Relaxed surfaces of FeCo4Ga (C2/m)

Miller indices refer to the conventional cell with roughly a = 9.0 Å, b = 2.9 Å, c = 5.6 Å, beta = 108.0°. A slab's termination, or an adsorbate's site, needn't be the most stable one. Unless it was free, the lattice is the bulk crystal's, which may come from another functional.

A (310) slab (20 Co, 5 Fe and 5 Ga atoms, net moment 49.5 μB), relaxed in r2SCAN:
30
Lattice="5.5922 0 0 1.3809 6.079 0 0 0 22.293" pbc="T T F"
Ga 4.175 2.046 6.838
Fe 1.396 2.05 7.101
Co 2.755 4.138 7.175
Co 5.591 4.098 7.172
Co 1.374 6.047 7.204
Co 4.184 6.067 7.224
Co 1.368 0.002 9.104
Co 4.216 0.009 9.117
Co 2.761 1.981 9.107
Co 5.623 1.969 9.09
Fe 1.38 4.034 9.122
Ga 4.18 4.008 9.156
Fe 0 0 11.147
Ga 2.796 0 11.147
Co 1.349 2.045 11.095
Co 4.221 2.048 11.092
Co 2.752 4.031 11.201
Co 5.624 4.034 11.198
Ga 2.793 2.071 13.137
Fe 5.593 2.045 13.171
Co 1.35 4.11 13.203
Co 4.212 4.098 13.186
Co 2.757 6.07 13.176
Co 5.605 6.077 13.189
Co 0.007 0.032 15.089
Co 2.789 0.012 15.069
Co 4.218 1.941 15.118
Co 1.382 1.981 15.121
Fe 5.577 4.029 15.192
Ga 2.798 4.033 15.455

A (310) slab with O added as an adsorbate (40 Co, 10 Fe, 10 Ga and 1 O atoms, net moment 100.1 μB), relaxed in r2SCAN with the first 36 atoms held:
61
Lattice="-4.2112 6.079 0 -6.9731 -6.079 0 0 0 22.293" pbc="T T F"
Ga -7.009 2.046 5.588
Ga -1.417 2.046 5.588
Fe -5.577 -4.029 5.851
Co -6.974 -1.981 5.922
Co -9.81 -1.941 5.925
Co -4.218 -1.941 5.925
Fe -4.196 2.05 5.851
Co -5.593 4.098 5.922
Co -8.381 -0.012 5.974
Co -5.599 -0.032 5.954
Co -2.789 -0.012 5.974
Co -4.219 6.047 5.954
Co -6.942 -4.11 7.84
Co -5.561 1.969 7.84
Ga -8.385 -2.071 7.906
Ga -2.793 -2.071 7.906
Fe -5.593 -2.045 7.872
Co -9.817 0.002 7.854
Co -6.968 0.009 7.867
Co -4.224 0.002 7.854
Co -1.376 0.009 7.867
Co -8.423 1.981 7.857
Co -2.831 1.981 7.857
Fe -4.212 4.034 7.872
Co -8.344 -4.031 9.842
Co -5.624 -4.034 9.845
Co -6.963 2.048 9.842
Co -4.243 2.045 9.845
Co -6.941 -2.045 9.948
Ga -8.388 0 9.897
Fe -5.592 0 9.897
Ga -2.796 0 9.897
Fe 0 0 9.897
Co -5.561 4.034 9.948
Co -4.221 -2.048 9.951
Co -2.841 4.031 9.951
Fe -6.973 -4.032 11.913
Co -8.353 -1.98 11.944
Co -2.76 -1.977 11.913
Co -9.809 -0.005 11.923
Co -6.955 -0.006 11.946
Co -4.218 -0.002 11.922
Co -1.367 0.001 11.92
Fe -5.593 2.048 11.913
Ga -8.402 2.071 11.904
Ga -2.785 2.072 11.906
Co -4.243 4.111 11.936
Co -5.622 -1.971 11.964
Co -8.408 0.04 13.813
Co -0.013 -0.003 13.82
Co -5.576 0.053 13.841
Co -2.781 0.071 13.8
Co -8.344 -4.092 13.948
Co -5.597 -4.076 13.945
Co -6.971 1.963 13.866
Co -4.209 2.005 13.872
Fe -5.615 4.036 13.921
Fe -6.987 -1.949 14.002
Ga -4.097 -1.996 14.16
Ga -2.856 4.073 14.163
O -6.969 -3.478 15.092

A (310) slab (40 Co, 10 Fe and 10 Ga atoms, net moment 99.6 μB), relaxed in r2SCAN with the first 36 atoms held:
60
Lattice="-4.2112 6.079 0 -6.9731 -6.079 0 0 0 22.293" pbc="T T F"
Ga -7.009 2.046 5.588
Ga -1.417 2.046 5.588
Fe -5.577 -4.029 5.851
Co -6.974 -1.981 5.922
Co -9.81 -1.941 5.925
Co -4.218 -1.941 5.925
Fe -4.196 2.05 5.851
Co -5.593 4.098 5.922
Co -8.381 -0.012 5.974
Co -5.599 -0.032 5.954
Co -2.789 -0.012 5.974
Co -4.219 6.047 5.954
Co -6.942 -4.11 7.84
Co -5.561 1.969 7.84
Ga -8.385 -2.071 7.906
Ga -2.793 -2.071 7.906
Fe -5.593 -2.045 7.872
Co -9.817 0.002 7.854
Co -6.968 0.009 7.867
Co -4.224 0.002 7.854
Co -1.376 0.009 7.867
Co -8.423 1.981 7.857
Co -2.831 1.981 7.857
Fe -4.212 4.034 7.872
Co -8.344 -4.031 9.842
Co -5.624 -4.034 9.845
Co -6.963 2.048 9.842
Co -4.243 2.045 9.845
Co -6.941 -2.045 9.948
Ga -8.388 0 9.897
Fe -5.592 0 9.897
Ga -2.796 0 9.897
Fe 0 0 9.897
Co -5.561 4.034 9.948
Co -4.221 -2.048 9.951
Co -2.841 4.031 9.951
Fe -6.972 -4.033 11.921
Co -8.353 -1.98 11.934
Co -2.761 -1.981 11.932
Co -9.809 -0.009 11.927
Co -6.959 -0.002 11.941
Co -4.215 -0.009 11.928
Co -1.368 -0.001 11.939
Fe -5.591 2.044 11.92
Ga -8.393 2.07 11.887
Ga -2.8 2.07 11.888
Co -5.624 -1.969 11.951
Co -4.243 4.11 11.952
Co -6.966 -6.053 13.839
Co -8.398 0.013 13.819
Co -5.584 0.032 13.84
Co -2.804 0.018 13.819
Co -5.594 -4.1 13.875
Fe -6.986 -2.047 13.942
Co -6.967 1.941 13.869
Co -1.37 1.939 13.873
Co -4.213 1.981 13.876
Fe -5.614 4.028 13.94
Ga -4.177 -2.045 14.198
Ga -2.792 4.028 14.2
